Relaxed structures: Fm-3m Pd(100) on P-3m1 Mg3Nb6O11(01-12)

10 cells of Pd(100) on 1 of Mg3Nb6O11(01-12), with [01-3] along [2-1-10]; the film is strained by +4.1% and −2.1% in the plane and −1.1% along its normal. The learned potential PET-MAD placed the film on the substrate, for up to three pairs of terminations. DFT then relaxed up to 6 Å on each side of the interface, with the rest of the substrate held and the rest of the film rigid, and the same atoms of each slab alone.

The interface (24 Mg, 48 Nb, 88 O and 60 Pd atoms), relaxed in r2SCAN+rVV10:
220
Lattice="6.0312 0 0 0 12.8281 0 0 0 50.4" pbc="T T F"
O 4.225 0.015 7.698
O 5.873 7.954 8.112
O 2.778 7.932 8.404
Nb 3.429 1.432 8.536
O 1.883 2.595 8.525
O 4.618 2.851 8.705
Nb 1.235 9.325 8.838
Nb 4.45 9.065 8.917
Mg 0.029 6.268 9.018
O 2.998 10.579 9.029
Mg 3.07 4.145 9.232
Nb 4.797 11.733 9.508
Mg 0.264 2.422 9.695
O 1.617 5.458 9.711
O 4.422 5.559 9.724
Nb 1.49 11.806 9.825
O 0.117 0.468 10.121
O 3.104 0.518 10.172
Nb 2.966 6.944 10.359
O 1.402 8.349 10.673
O 4.494 8.432 10.78
Nb 6.012 9.901 11.138
O 3.022 3.51 11.183
O 0.043 3.499 11.342
O 4.596 11.351 11.596
Mg 3.026 1.653 11.824
Nb 1.637 4.954 11.807
Nb 4.412 4.954 11.794
O 1.434 11.304 11.759
O 6.023 6.278 12.188
Mg 5.998 12.726 12.234
Nb 1.611 7.584 12.726
Nb 4.392 7.57 12.738
O 1.402 1.269 12.815
O 4.625 1.274 12.825
Mg 3.078 10.943 12.826
O 6.011 9.032 13.155
O 3.016 9.022 13.296
Nb 0 2.677 13.423
O 1.508 4.152 13.773
O 4.523 4.152 13.773
Nb 3.016 5.627 14.123
O 0 12.11 14.25
O 3.016 12.083 14.402
O 1.603 7.03 14.716
O 4.428 7.03 14.716
Mg 0 10.186 14.74
Nb 1.398 0.706 14.828
Nb 4.634 0.706 14.828
O 3.016 2.025 15.289
Mg 3.016 8.439 15.289
Nb 1.398 3.345 15.75
Nb 4.634 3.345 15.75
Mg 0 6.692 15.838
O 1.603 9.849 15.861
O 4.428 9.849 15.861
O 3.016 4.795 16.176
O 0 4.769 16.328
Nb 3.016 11.252 16.454
O 1.508 12.727 16.805
O 4.523 12.727 16.805
Nb 0 1.374 17.155
O 3.016 7.856 17.281
O 0 7.83 17.434
O 1.413 2.776 17.748
O 4.619 2.776 17.748
Mg 3.016 5.933 17.771
Nb 1.618 9.28 17.859
Nb 4.413 9.28 17.859
Mg 0 4.186 18.32
O 0 10.6 18.32
Nb 1.618 11.919 18.782
Nb 4.413 11.919 18.782
Mg 3.016 2.439 18.869
O 1.413 5.595 18.893
O 4.619 5.595 18.893
O 0 0.542 19.207
O 3.016 0.515 19.359
Nb 0 6.998 19.486
O 1.508 8.473 19.836
O 4.523 8.473 19.836
Nb 3.016 9.948 20.186
O 0 3.603 20.313
O 3.016 3.576 20.465
Mg 0 1.679 20.803
O 1.603 11.351 20.779
O 4.428 11.351 20.779
Nb 1.398 5.027 20.891
Nb 4.634 5.027 20.891
O 3.016 6.346 21.352
Mg 3.016 12.76 21.352
Nb 1.398 7.666 21.813
Nb 4.634 7.666 21.813
O 1.603 1.342 21.924
O 4.428 1.342 21.924
Mg 0 11.014 21.901
O 3.016 9.116 22.239
O 0 9.09 22.391
Nb 3.016 2.744 22.517
O 1.508 4.22 22.868
O 4.523 4.22 22.868
Nb 0 5.695 23.218
O 3.016 12.178 23.344
O 0 12.151 23.496
O 1.413 7.097 23.811
O 4.619 7.097 23.811
Mg 3.016 10.254 23.834
Nb 1.618 0.773 23.922
Nb 4.413 0.773 23.922
O 0 2.093 24.383
Mg 0 8.507 24.383
Nb 1.618 3.412 24.845
Nb 4.413 3.412 24.845
Mg 3.016 6.76 24.932
O 1.413 9.916 24.956
O 4.619 9.916 24.956
O 0 4.863 25.27
O 3.016 4.836 25.422
Nb 0 11.319 25.549
O 1.508 12.794 25.899
O 4.523 12.794 25.899
Nb 3.016 1.441 26.249
O 0.005 7.903 26.366
O 3.02 7.84 26.58
O 4.423 2.856 26.844
O 1.612 2.859 26.855
Mg 0.019 5.987 26.941
Nb 1.412 9.327 26.946
Nb 4.628 9.332 26.942
O 3.019 10.65 27.376
Mg 3.031 4.271 27.466
Nb 1.395 11.995 27.871
Nb 4.639 11.994 27.876
Mg 6.02 2.499 27.966
O 1.625 5.646 28.115
O 4.438 5.668 28.097
O 3.016 0.603 28.241
O 0.005 0.567 28.27
Nb 3.024 7.06 28.653
O 1.498 8.488 28.929
O 4.529 8.519 28.907
Nb 0.014 10.011 29.206
O 3.094 3.742 29.459
O 6.005 3.74 29.564
Mg 3.03 1.776 29.819
O 1.399 11.398 29.842
O 4.62 11.392 29.85
Nb 4.418 5.147 30.143
Nb 1.622 5.1 30.16
O 6.008 6.476 30.311
O 4.746 1.405 30.56
O 1.364 1.285 30.653
Mg 6.009 12.576 30.771
Nb 1.52 7.745 31.01
Nb 4.441 7.928 30.985
Mg 2.988 11.199 31.04
O 2.967 9.227 31.125
O 6.027 9.185 31.105
Nb 0.065 2.487 31.297
O 1.587 3.792 31.638
Pd 3.433 6.176 32.533
Pd 4.703 3.802 32.989
Pd 0.933 5.272 33.007
Pd 2.398 2.429 33.171
Pd 5.817 7.651 33.229
Pd 2.346 8.874 33.227
Pd 4.812 10.282 33.194
Pd 1.141 11.556 33.242
Pd 3.567 12.737 33.216
Pd 5.934 1.146 33.389
Pd 2.889 4.5 34.977
Pd 5.249 5.736 35.031
Pd 1.735 6.958 35.046
Pd 4.108 1.942 35.139
Pd 0.504 3.241 35.055
Pd 0.536 9.541 35.139
Pd 2.955 10.831 35.139
Pd 1.775 0.588 35.182
Pd 4.111 8.263 35.152
Pd 5.341 12.09 35.214
Pd 5.942 1.272 37.025
Pd 2.311 2.571 37.024
Pd 4.725 3.843 37.01
Pd 1.103 5.095 37.006
Pd 3.513 6.343 37.032
Pd 5.941 7.607 37.026
Pd 2.313 8.899 37.046
Pd 4.742 10.178 37.068
Pd 1.141 11.483 37.058
Pd 3.542 12.797 37.073
Pd 1.718 0.594 38.947
Pd 4.131 1.876 38.947
Pd 0.512 3.159 38.947
Pd 2.924 4.442 38.947
Pd 5.337 5.725 38.947
Pd 1.718 7.008 38.947
Pd 4.131 8.29 38.947
Pd 0.512 9.573 38.947
Pd 2.924 10.856 38.947
Pd 5.337 12.139 38.947
Pd 5.938 1.239 40.855
Pd 2.32 2.522 40.855
Pd 4.732 3.805 40.855
Pd 1.113 5.088 40.855
Pd 3.526 6.371 40.855
Pd 5.938 7.653 40.855
Pd 2.32 8.936 40.855
Pd 4.732 10.219 40.855
Pd 1.113 11.502 40.855
Pd 3.526 12.785 40.855
Pd 1.716 0.597 42.752
Pd 4.129 1.88 42.752
Pd 0.51 3.163 42.752
Pd 2.922 4.446 42.752
Pd 5.335 5.729 42.752
Pd 1.716 7.012 42.752
Pd 4.129 8.294 42.752
Pd 0.51 9.577 42.752
Pd 2.922 10.86 42.752
Pd 5.335 12.143 42.752

The slab of P-3m1 Mg3Nb6O11(01-12) alone (24 Mg, 48 Nb and 88 O atoms), relaxed in r2SCAN+rVV10:
160
Lattice="6.0312 0 0 0 12.8281 0 0 0 38.4" pbc="T T F"
O 4.225 0.015 7.059
O 5.873 7.954 7.473
O 2.778 7.932 7.766
Nb 3.429 1.432 7.897
O 1.883 2.595 7.887
O 4.618 2.851 8.067
Nb 1.235 9.325 8.199
Nb 4.45 9.065 8.278
Mg 0.029 6.268 8.38
O 2.998 10.579 8.391
Mg 3.07 4.145 8.593
Nb 4.797 11.733 8.87
Mg 0.264 2.422 9.056
O 1.617 5.458 9.072
O 4.422 5.559 9.085
Nb 1.49 11.806 9.186
O 0.117 0.468 9.483
O 3.104 0.518 9.534
Nb 2.966 6.944 9.72
O 1.402 8.349 10.034
O 4.494 8.432 10.141
O 3.022 3.51 10.544
Nb 6.012 9.901 10.499
O 0.043 3.499 10.703
O 4.596 11.351 10.957
O 1.434 11.304 11.121
Mg 3.026 1.653 11.185
Nb 1.637 4.954 11.168
Nb 4.412 4.954 11.155
O 6.023 6.278 11.55
Mg 5.998 12.726 11.595
Nb 1.611 7.584 12.087
Nb 4.392 7.57 12.099
O 1.402 1.269 12.176
O 4.625 1.274 12.186
Mg 3.078 10.943 12.188
O 6.011 9.032 12.516
O 3.016 9.022 12.658
Nb 0 2.677 12.784
O 1.508 4.152 13.135
O 4.523 4.152 13.135
Nb 3.016 5.627 13.485
O 0 12.11 13.611
O 3.016 12.083 13.764
O 1.603 7.03 14.078
O 4.428 7.03 14.078
Mg 0 10.186 14.101
Nb 1.398 0.706 14.189
Nb 4.634 0.706 14.189
O 3.016 2.025 14.65
Mg 3.016 8.439 14.65
Nb 1.398 3.345 15.112
Nb 4.634 3.345 15.112
Mg 0 6.692 15.199
O 1.603 9.849 15.223
O 4.428 9.849 15.223
O 3.016 4.795 15.537
O 0 4.769 15.689
Nb 3.016 11.252 15.816
O 1.508 12.727 16.166
O 4.523 12.727 16.166
Nb 0 1.374 16.516
O 3.016 7.856 16.643
O 0 7.83 16.795
O 1.413 2.776 17.109
O 4.619 2.776 17.109
Mg 3.016 5.933 17.133
Nb 1.618 9.28 17.221
Nb 4.413 9.28 17.221
Mg 0 4.186 17.682
O 0 10.6 17.682
Nb 1.618 11.919 18.143
Nb 4.413 11.919 18.143
Mg 3.016 2.439 18.231
O 1.413 5.595 18.254
O 4.619 5.595 18.254
O 0 0.542 18.569
O 3.016 0.515 18.721
Nb 0 6.998 18.847
O 1.508 8.473 19.198
O 4.523 8.473 19.198
Nb 3.016 9.948 19.548
O 0 3.603 19.674
O 3.016 3.576 19.826
O 1.603 11.351 20.141
O 4.428 11.351 20.141
Mg 0 1.679 20.164
Nb 1.398 5.027 20.252
Nb 4.634 5.027 20.252
O 3.016 6.346 20.713
Mg 3.016 12.76 20.713
Nb 1.398 7.666 21.174
Nb 4.634 7.666 21.174
O 1.603 1.342 21.286
O 4.428 1.342 21.286
Mg 0 11.014 21.262
O 3.016 9.116 21.6
O 0 9.09 21.752
Nb 3.016 2.744 21.879
O 1.508 4.22 22.229
O 4.523 4.22 22.229
Nb 0 5.695 22.579
O 3.016 12.178 22.706
O 0 12.151 22.858
O 1.413 7.097 23.172
O 4.619 7.097 23.172
Mg 3.016 10.254 23.196
Nb 1.618 0.773 23.284
Nb 4.413 0.773 23.284
O 0 2.093 23.745
Mg 0 8.507 23.745
Nb 1.618 3.412 24.206
Nb 4.413 3.412 24.206
Mg 3.016 6.76 24.294
O 1.413 9.916 24.317
O 4.619 9.916 24.317
O 0 4.863 24.632
O 3.016 4.836 24.784
Nb 0 11.319 24.91
O 1.508 12.794 25.261
O 4.523 12.794 25.261
Nb 3.016 1.441 25.611
O 6.023 7.908 25.736
O 2.992 7.908 25.905
O 1.617 2.854 26.21
O 4.416 2.858 26.223
Mg 0.062 5.999 26.216
Nb 1.37 9.371 26.304
Nb 4.628 9.361 26.315
Mg 2.979 4.228 26.806
O 3.001 10.671 26.829
Mg 0.016 2.423 27.185
Nb 1.387 11.979 27.237
Nb 4.647 11.983 27.227
O 4.427 5.653 27.267
O 1.585 5.592 27.486
O 3.051 0.614 27.682
O 0 0.604 27.888
Nb 2.995 7.047 27.929
O 1.479 8.532 28.294
O 4.437 8.575 28.37
Nb 5.982 10.012 28.62
O 0.174 3.547 28.859
O 3.164 3.648 28.945
Nb 4.526 5.138 29.194
Mg 3.308 1.653 29.334
O 1.404 11.371 29.312
O 4.63 11.482 29.339
Nb 1.813 5.193 29.569
Mg 0.062 12.771 29.822
Mg 3.046 10.607 29.944
O 6.018 6.297 30.038
Nb 4.286 7.576 30.205
Nb 1.445 7.831 30.154
O 1.639 1.243 30.339
Nb 0.436 2.64 30.489
O 4.915 1.521 30.552
O 5.839 8.964 30.598
O 2.868 8.922 30.922
O 1.155 4.078 31.359

The strained slab of Fm-3m Pd(100) alone (60 Pd atoms), relaxed in r2SCAN+rVV10:
60
Lattice="6.0312 0 0 0 12.8281 0 0 0 23.04" pbc="T T F"
Pd 5.964 1.218 6.764
Pd 2.346 2.498 6.765
Pd 4.756 3.787 6.764
Pd 1.14 5.066 6.763
Pd 3.55 6.353 6.765
Pd 5.965 7.635 6.765
Pd 2.346 8.919 6.766
Pd 4.757 10.2 6.765
Pd 1.139 11.481 6.765
Pd 3.55 12.765 6.766
Pd 1.74 0.58 8.661
Pd 4.154 1.861 8.659
Pd 0.535 3.143 8.657
Pd 2.947 4.427 8.659
Pd 5.361 5.709 8.658
Pd 1.741 6.993 8.659
Pd 4.154 8.275 8.661
Pd 0.535 9.558 8.659
Pd 2.947 10.841 8.661
Pd 5.361 12.124 8.66
Pd 5.962 1.22 10.567
Pd 2.344 2.502 10.566
Pd 4.757 3.784 10.565
Pd 1.138 5.067 10.565
Pd 3.55 6.35 10.566
Pd 5.964 7.632 10.566
Pd 2.344 8.917 10.566
Pd 4.757 10.198 10.566
Pd 1.138 11.482 10.566
Pd 3.551 12.764 10.565
Pd 1.741 0.576 12.472
Pd 4.154 1.859 12.472
Pd 0.535 3.142 12.472
Pd 2.948 4.425 12.472
Pd 5.36 5.707 12.472
Pd 1.741 6.99 12.472
Pd 4.154 8.273 12.472
Pd 0.535 9.556 12.472
Pd 2.948 10.839 12.472
Pd 5.36 12.121 12.472
Pd 5.962 1.222 14.379
Pd 2.343 2.505 14.379
Pd 4.755 3.788 14.379
Pd 1.137 5.071 14.379
Pd 3.549 6.353 14.379
Pd 5.962 7.636 14.379
Pd 2.343 8.919 14.379
Pd 4.755 10.202 14.379
Pd 1.137 11.485 14.379
Pd 3.549 12.767 14.379
Pd 1.74 0.58 16.276
Pd 4.152 1.863 16.276
Pd 0.533 3.146 16.276
Pd 2.946 4.428 16.276
Pd 5.358 5.711 16.276
Pd 1.74 6.994 16.276
Pd 4.152 8.277 16.276
Pd 0.533 9.56 16.276
Pd 2.946 10.843 16.276
Pd 5.358 12.125 16.276
